Relaxed structures: Fd-3m ScNi2(100) on Fm-3m Cu(100)

1 cell of ScNi2(100) on 4 of Cu(100), with [01-1] along [011]; the film is strained by +4.4% and +4.4% in the plane and −4.5% along its normal. The learned potential PET-MAD placed the film on the substrate, for up to three pairs of terminations. DFT then relaxed up to 6 Å on each side of the interface, with the rest of the substrate held and the rest of the film rigid, and the same atoms of each slab alone.

The interface (28 Cu, 14 Ni and 7 Sc atoms), relaxed in r2SCAN+rVV10:
49
Lattice="5.0479 0 0 0 5.0479 0 0 0 35.84" pbc="T T F"
Cu 0 2.523 6.702
Cu 2.524 2.523 6.702
Cu 0 5.047 6.702
Cu 2.524 5.047 6.702
Cu 1.261 1.261 8.42
Cu 3.785 1.261 8.42
Cu 1.261 3.784 8.42
Cu 3.785 3.784 8.42
Cu 0.001 0.001 10.197
Cu 2.525 0.001 10.197
Cu 0.001 2.525 10.197
Cu 2.525 2.525 10.197
Cu 1.262 1.262 11.951
Cu 3.786 1.262 11.951
Cu 1.262 3.786 11.951
Cu 3.786 3.786 11.951
Cu 2.524 0.001 13.703
Cu 0 2.525 13.732
Cu 2.524 2.524 13.703
Cu 0 5.047 13.732
Cu 1.288 1.262 15.492
Cu 3.759 1.262 15.492
Cu 1.296 3.786 15.49
Cu 3.751 3.786 15.49
Cu 5.047 0.003 17.169
Cu 5.047 2.521 17.169
Cu 2.523 0.052 17.354
Cu 2.523 2.472 17.353
Ni 1.201 3.786 18.905
Ni 3.844 3.786 18.905
Sc 5.046 1.261 19.517
Ni 2.522 0.003 20.415
Ni 2.522 2.521 20.415
Sc 5.046 3.785 21.215
Ni 1.259 1.262 22.013
Ni 3.785 1.262 22.013
Sc 2.522 3.786 22.794
Ni 5.045 0.005 23.64
Ni 5.046 2.52 23.64
Sc 2.523 1.262 24.428
Ni 1.268 3.787 25.249
Ni 3.778 3.786 25.253
Sc 0.001 1.265 26.042
Ni 2.52 2.536 26.921
Ni 2.522 5.038 26.921
Sc 0.002 3.787 27.599
Ni 1.186 1.262 28.449
Ni 3.854 1.266 28.447
Sc 2.525 3.784 29.196

The strained slab of Fd-3m ScNi2(100) alone (14 Ni and 7 Sc atoms), relaxed in r2SCAN+rVV10:
21
Lattice="5.0479 0 0 0 5.0479 0 0 0 24" pbc="T T F"
Ni 1.183 3.789 6.877
Ni 3.862 3.789 6.879
Sc 5.044 1.265 7.428
Ni 2.521 2.533 8.338
Ni 2.521 5.045 8.338
Sc 5.046 3.789 9.111
Ni 1.264 1.265 9.915
Ni 3.778 1.265 9.915
Sc 2.522 3.789 10.747
Ni 5.044 0.013 11.558
Ni 5.044 2.518 11.557
Sc 2.521 1.265 12.354
Ni 1.266 3.79 13.175
Ni 3.776 3.789 13.179
Sc 5.047 1.267 13.968
Ni 2.519 2.538 14.847
Ni 2.52 5.041 14.847
Sc 0 3.79 15.525
Ni 1.185 1.265 16.375
Ni 3.853 1.269 16.373
Sc 2.523 3.787 17.122

The interface (28 Cu, 14 Ni and 7 Sc atoms), relaxed in r2SCAN+rVV10:
49
Lattice="5.0479 0 0 0 5.0479 0 0 0 35.84" pbc="T T F"
Cu 0 2.523 6.819
Cu 2.524 2.523 6.819
Cu 0 5.047 6.819
Cu 2.524 5.047 6.819
Cu 1.261 1.261 8.537
Cu 3.785 1.261 8.537
Cu 1.261 3.784 8.537
Cu 3.785 3.784 8.537
Cu 0.001 0.001 10.315
Cu 2.525 0.001 10.315
Cu 0.001 2.525 10.315
Cu 2.525 2.525 10.315
Cu 1.262 1.262 12.069
Cu 3.786 1.262 12.069
Cu 1.262 3.786 12.069
Cu 3.786 3.786 12.069
Cu 5.041 2.538 13.817
Cu 5.041 5.035 13.818
Cu 2.531 2.532 13.855
Cu 2.531 5.041 13.855
Cu 1.2 1.264 15.544
Cu 3.847 1.263 15.597
Cu 1.225 3.787 15.629
Cu 3.831 3.787 15.68
Cu 2.489 0.097 17.221
Cu 2.491 2.428 17.224
Cu 0.057 0.006 17.603
Cu 0.059 2.527 17.604
Sc 3.068 3.791 19.142
Ni 1.486 1.266 19.379
Ni 4.028 1.267 19.442
Sc 0.483 3.788 20.4
Ni 2.756 0.067 21.2
Ni 2.756 2.466 21.2
Sc 0.202 1.265 21.914
Ni 4.046 3.791 22.749
Ni 1.516 3.791 22.811
Sc 2.739 1.268 23.614
Ni 0.23 0.006 24.395
Ni 0.23 2.53 24.398
Sc 2.759 3.792 25.226
Ni 1.481 1.267 26.032
Ni 4.033 1.268 26.038
Sc 0.235 3.791 26.829
Ni 2.757 0.001 27.613
Ni 2.755 2.53 27.615
Sc 0.241 1.267 28.519
Ni 1.407 3.789 29.073
Ni 4.115 3.788 29.066

The strained slab of Fd-3m ScNi2(100) alone (14 Ni and 7 Sc atoms), relaxed in r2SCAN+rVV10:
21
Lattice="5.0479 0 0 0 5.0479 0 0 0 24" pbc="T T F"
Sc 2.735 3.831 6.909
Ni 1.394 1.272 7.647
Ni 4.075 1.272 7.647
Sc 0.211 3.793 8.512
Ni 2.734 0.003 9.166
Ni 2.734 2.557 9.152
Sc 0.211 1.27 10.028
Ni 1.486 3.798 10.842
Ni 3.984 3.798 10.841
Sc 2.735 1.277 11.656
Ni 0.21 0.013 12.452
Ni 0.21 2.537 12.455
Sc 2.739 3.799 13.282
Ni 1.461 1.274 14.088
Ni 4.013 1.275 14.094
Sc 0.216 3.798 14.886
Ni 2.737 0.007 15.67
Ni 2.735 2.537 15.671
Sc 0.221 1.274 16.575
Ni 1.388 3.796 17.13
Ni 4.095 3.795 17.122

The interface (28 Cu, 14 Ni and 7 Sc atoms), relaxed in r2SCAN+rVV10:
49
Lattice="5.0479 0 0 0 5.0479 0 0 0 35.84" pbc="T T F"
Cu 0 2.523 6.674
Cu 2.524 2.523 6.674
Cu 0 5.047 6.674
Cu 2.524 5.047 6.674
Cu 1.261 1.261 8.392
Cu 3.785 1.261 8.392
Cu 1.261 3.784 8.392
Cu 3.785 3.784 8.392
Cu 0.001 0.001 10.17
Cu 2.525 0.001 10.17
Cu 0.001 2.525 10.17
Cu 2.525 2.525 10.17
Cu 1.262 1.262 11.924
Cu 3.786 1.262 11.924
Cu 1.262 3.786 11.924
Cu 3.786 3.786 11.924
Cu 0.001 2.535 13.686
Cu 2.524 2.535 13.686
Cu 2.53 5.04 13.69
Cu 5.043 5.04 13.69
Cu 1.263 1.258 15.421
Cu 3.787 1.28 15.437
Cu 1.263 3.793 15.49
Cu 3.787 3.777 15.507
Cu 2.569 0.077 17.221
Cu 5.005 0.077 17.221
Cu 0.03 2.461 17.249
Cu 2.498 2.461 17.249
Ni 1.265 3.942 18.731
Sc 3.788 3.531 19.272
Ni 0.03 0.879 19.718
Ni 2.512 0.88 19.72
Sc 1.263 3.092 20.871
Ni 3.797 2.083 21.484
Ni 3.8 4.71 21.509
Sc 1.277 0.653 22.275
Ni 2.56 3.356 23.134
Ni 5.031 3.357 23.15
Sc 3.799 0.844 23.933
Ni 1.272 2.091 24.729
Ni 1.273 4.648 24.731
Sc 3.732 3.368 25.558
Ni 0.031 0.845 26.407
Ni 2.554 0.846 26.391
Sc 1.149 3.367 27.107
Ni 3.808 2.149 27.982
Ni 3.805 4.583 27.979
Sc 1.275 0.844 28.767
Ni 2.167 3.364 29.216

The strained slab of Fd-3m ScNi2(100) alone (14 Ni and 7 Sc atoms), relaxed in r2SCAN+rVV10:
21
Lattice="5.0479 0 0 0 5.0479 0 0 0 24" pbc="T T F"
Ni 1.284 4.293 6.71
Sc 3.805 3.35 7.162
Ni 0.076 0.834 7.964
Ni 2.49 0.834 7.966
Sc 1.28 3.237 8.824
Ni 3.809 2.1 9.52
Ni 3.81 4.634 9.535
Sc 1.285 0.754 10.387
Ni 0 3.354 11.208
Ni 2.565 3.353 11.194
Sc 3.809 0.837 12.002
Ni 1.282 2.084 12.799
Ni 1.283 4.641 12.8
Sc 3.742 3.361 13.628
Ni 0.041 0.838 14.477
Ni 2.564 0.839 14.461
Sc 1.159 3.36 15.177
Ni 3.815 4.577 16.048
Ni 3.818 2.142 16.051
Sc 1.285 0.837 16.837
Ni 2.177 3.358 17.285
